Relaxed surfaces of BiWSbO6 (C2)

Miller indices refer to the conventional cell with roughly a = 16.7 Å, b = 5.5 Å, c = 5.4 Å, beta = 90.7°. A slab's termination, or an adsorbate's site, needn't be the most stable one. Unless it was free, the lattice is the bulk crystal's, which may come from another functional.

A (001) slab (4 Bi, 24 O, 4 Sb and 4 W atoms), relaxed in r2SCAN+rVV10 with the first 14 atoms held:
36
Lattice="5.466 0 0 -2.733 8.2489 0 0 0 25.5572" pbc="T T F"
O -2.035 6.532 11.005
Sb -0.026 5.434 11.219
W 0.308 0.081 11.411
Sb 2.707 2.977 11.604
O 0.698 1.879 11.818
O -1.089 4.173 12.543
O -0.865 8.017 12.795
O 1.893 8.02 12.762
O 1.697 4.093 12.947
O 3.382 1.896 13.678
Bi 0.021 2.918 13.985
W 3.024 0.108 14.124
Bi 2.754 5.548 14.262
O 0.649 6.569 14.569
O 1.604 0.141 7.515
O 1.131 4.082 7.548
O 3.694 1.84 8.098
Bi 2.487 5.326 8.501
W 2.921 0.271 8.626
O 0.906 6.826 8.554
Bi 0.23 2.745 8.871
O -0.933 4.307 9.817
O 4.662 0.425 10.085
O 1.983 0.491 10.148
O 1.681 4.255 10.259
O 1.894 0.512 15.434
O 4.71 0.532 15.405
O -1.077 4.365 15.431
O 1.712 4.112 15.601
Sb 2.789 2.84 16.663
O -1.81 6.822 16.834
W 0.235 0.319 16.882
Sb -0.574 5.255 17.169
O 0.971 1.944 17.392
O 3.407 4.229 17.945
O 4.507 0.121 18.093

A (001) slab (8 Bi, 48 O, 8 Sb and 8 W atoms), relaxed in r2SCAN+rVV10 with the first 26 atoms held:
72
Lattice="5.466 0 0 0 16.4978 0 0 0 25.5898" pbc="T T F"
O 4.377 4.119 11.214
O 1.644 12.368 11.214
O 1.893 7.965 11.434
O 4.626 16.214 11.434
O 4.601 7.963 11.466
O 1.868 16.212 11.466
O 1.697 4.039 11.618
O 4.43 12.287 11.618
O 3.382 1.842 12.35
O 0.649 10.091 12.35
Bi 0.021 2.863 12.656
Bi 2.754 11.112 12.656
W 3.024 0.054 12.795
W 0.291 8.303 12.795
Bi 2.754 5.494 12.933
Bi 0.021 13.742 12.933
O 0.649 6.515 13.24
O 3.382 14.764 13.24
O 4.43 4.319 13.971
O 1.697 12.567 13.971
O 1.868 0.394 14.124
O 4.601 8.642 14.124
O 4.626 0.392 14.156
O 1.893 8.64 14.156
O 1.644 4.238 14.375
O 4.377 12.487 14.375
O 3.197 15.994 6.107
Bi 5.442 13.699 7.812
W 3.355 16.454 7.754
Bi 2.114 6.036 7.949
O 0.043 6.29 8.259
O 1.706 12.703 8.379
O 4.947 0.354 8.511
O 3.684 3.937 8.545
O 2.05 8.135 8.612
O 1.925 0.047 8.798
O 4.624 8.709 9.049
O 4.29 12.363 8.964
O 1.204 4.225 9.095
Sb 4.895 5 9.522
O 0.385 14.67 9.668
O 3.327 6.249 9.832
Sb 2.716 13.445 9.898
W 3.19 8.371 9.991
Sb 2.513 2.975 10.115
W 0.416 16.495 10.216
Sb 5.293 11.002 10.288
O 0.496 1.807 10.416
O 3.292 10.195 10.569
O 0.559 14.659 15.021
O 3.229 6.55 15.174
Sb 2.56 13.853 15.302
W 3.149 8.359 15.374
Sb 5.246 5.382 15.475
W 0.457 16.484 15.598
Sb 5.449 11.41 15.691
O 0.594 2.108 15.758
O 3.118 10.185 15.922
Sb 2.162 3.357 16.067
O 3.937 4.132 16.495
O 1.891 16.146 16.541
O 1.557 12.492 16.626
O 4.658 8.31 16.792
O 4.783 0.222 16.978
O 0.951 4.42 17.045
O 2.214 8.003 17.079
O 4.439 12.152 17.211
O 2.776 2.067 17.33
Bi 4.847 2.321 17.641
W 0.622 8.401 17.836
Bi 2.709 11.156 17.778
O 0.464 8.86 19.483

A (001) slab (6 Bi, 36 O, 6 Sb and 6 W atoms), relaxed in r2SCAN+rVV10 with the first 24 atoms held:
54
Lattice="5.466 0 0 -2.733 8.2489 0 0 0 30.9821" pbc="T T F"
O 0.698 1.879 11.818
O -1.089 4.173 12.543
O -0.865 8.017 12.795
O 1.893 8.02 12.762
O 1.697 4.093 12.947
O 3.382 1.896 13.678
Bi 0.021 2.918 13.985
W 3.024 0.108 14.124
Bi 2.754 5.548 14.262
O 0.649 6.569 14.569
O -1.036 4.373 15.3
O 1.868 0.448 15.452
O 4.626 0.446 15.485
O 1.644 4.292 15.704
O -2.035 6.586 16.43
Sb -0.026 5.488 16.644
W 0.308 0.135 16.836
Sb 2.707 3.031 17.029
O 0.698 1.933 17.243
O -1.089 4.227 17.968
O -0.865 8.072 18.22
O 1.893 8.074 18.187
O 1.697 4.147 18.372
O 3.382 1.95 19.103
O 1.49 0.058 7.54
O 0.985 3.992 7.478
O 3.6 1.748 8.08
Bi 2.382 5.187 8.423
O 0.876 6.779 8.477
W 2.844 0.187 8.601
Bi 0.161 2.684 8.87
O -1.063 4.235 9.745
O 4.651 0.34 10.089
O 1.96 0.394 10.171
O 1.615 4.099 10.168
O -2.075 6.454 11.02
Sb -0.268 5.4 11.158
W 0.309 0.022 11.399
Sb 2.619 2.905 11.617
Bi -0.014 2.955 19.403
W 3.027 0.123 19.55
Bi 2.62 5.514 19.76
O 0.682 6.621 20.037
O 4.718 0.569 20.818
O 1.897 0.514 20.858
O -1.119 4.346 20.925
O 1.645 4.093 21.084
Sb 2.772 2.831 22.118
W 0.207 0.324 22.319
O -1.826 6.839 22.306
Sb -0.626 5.243 22.653
O 0.961 1.92 22.86
O 3.344 4.225 23.417
O 4.44 0.133 23.492
